Relaxed surfaces of Th7Ge2S6 (Fm-3m)

Miller indices refer to the conventional cell with roughly a = 11.5 Å. A slab's termination, or an adsorbate's site, needn't be the most stable one. Unless it was free, the lattice is the bulk crystal's, which may come from another functional.

A (100) slab (4 Ge, 12 S and 14 Th atoms), relaxed in r2SCAN with the first 15 atoms held:
30
Lattice="8.2424 0 0 0 8.2424 0 0 0 24.376" pbc="T T F"
Th 0 0 10.738
Th 4.121 0 10.738
S 2.07 2.07 10.738
S 6.172 2.07 10.738
Th 0 4.121 10.738
S 2.07 6.172 10.738
S 6.172 6.172 10.738
S 4.121 4.121 13.638
S 0 0 13.665
Ge 4.121 0 13.652
Th 2.061 2.061 13.652
Th 6.182 2.061 13.652
Ge 0 4.121 13.652
Th 2.061 6.182 13.652
Th 6.182 6.182 13.652
Ge 4.121 0 7.532
Ge 0 4.121 7.532
S 0 0 7.746
S 4.121 4.121 7.743
Th 2.036 2.036 7.992
Th 6.207 2.036 7.992
Th 2.036 6.207 7.992
Th 6.207 6.207 7.992
Th 4.121 4.121 16.352
Th 4.121 0 16.45
Th 0 4.121 16.45
S 2.11 2.11 16.631
S 6.132 2.11 16.631
S 2.11 6.132 16.631
S 6.132 6.132 16.631
